Computed properties of Ni2BiSbAs2 (P21)

This crystal was modelled from PtSbAs (P213; itself a constructed crystal) by replacing 50% of the Sb by Bi in an ordered pattern, then replacing Pt by Ni.

How was it computed?
The geometry is from r2SCAN (VASP, 450 eV cutoff) under symmetry constraints. Single-point runs followed with the hybrid HSE06 (VASP). Values from PBEsol (VASP) follow a separate relaxation.

Computing times, on virtual CPUs of a shared Intel Xeon server
Method | k-points | One run
r2SCAN (VASP) | 5×5×5 | not given
r2SCAN (GPAW) | 5×5×5 | 6 min on 8 CPUs
PBEsol (VASP) | 5×5×5 | not given
MS2 (VASP) | 5×5×5 | not given
HSE06 (VASP) | 6×6×6 | not given
PBEsol+DMFT (w2dynamics) | 6×6×6 | not given
One run is the wall time to compute the 12-atom cell from scratch, at fixed geometry with those k-points, plus any analysis of its bands, orbitals and charges, which differs between methods. HSE06 (VASP) takes its exact exchange from every second k-point along each axis. DMFT's k-points and times are for primitive cells, which can have fewer atoms, and one run covers its bands and all the iterations of its loop.

The properties listed below are for a state with no moment on Ni. HSE06 tends to make a metal's bands too wide and its moments too large, so a GGA is often nearer to measurement. The density of states is a broadened average over interpolated bands, and can be 20% or more from the value at the Fermi level itself.

Where are the atoms?
data_Ni2BiSbAs2
_symmetry_space_group_name_H-M 'P21'
_symmetry_Int_Tables_number 4
_cell_length_a 6.073
_cell_length_b 6.084
_cell_length_c 6.078
_cell_angle_alpha 90
_cell_angle_beta 91.42
_cell_angle_gamma 90
loop_
_atom_site_label
_atom_site_fract_x
_atom_site_fract_y
_atom_site_fract_z
As1 0.3702 0.6304 0.1165
As2 0.1279 0.3725 0.628
Bi1 0.6332 0.3699 0.3817
Sb1 0.1241 0.1292 0.1229
Ni1 0.0231 0.5164 0.2612
Ni2 0.5113 0.9815 0.2246

What is known of its stability?
At 0 K, the machine-learned potential PET-OMat-S finds no imaginary vibration at the zone centre.

What does the calculation predict?
Property | Method and value
Formation energy (eV/atom) | r2SCAN gives −0.141, PBEsol gives −0.185
Volume per atom (Å³) | r2SCAN gives 18.71, PBEsol gives 18.27
Density of states within 0.4 eV of E_F (states/eV per atom) | r2SCAN gives 0.38, HSE06 gives 0.26, PBEsol gives 0.44

It has no band gap in r2SCAN. It has none in HSE06 either. Dynamical mean-field theory (PBEsol+DMFT in w2dynamics; U = 8.5 eV and J = 0.93 eV on Ni d; a static U of 2 eV on As p and 2 eV on Sb p) describes the paramagnet at 600 K. Such results depend on U and J, and some true Mott insulators stay metals. The paramagnet is a Fermi liquid. It has a mass enhancement of 1.1 and no large unscreened d moment.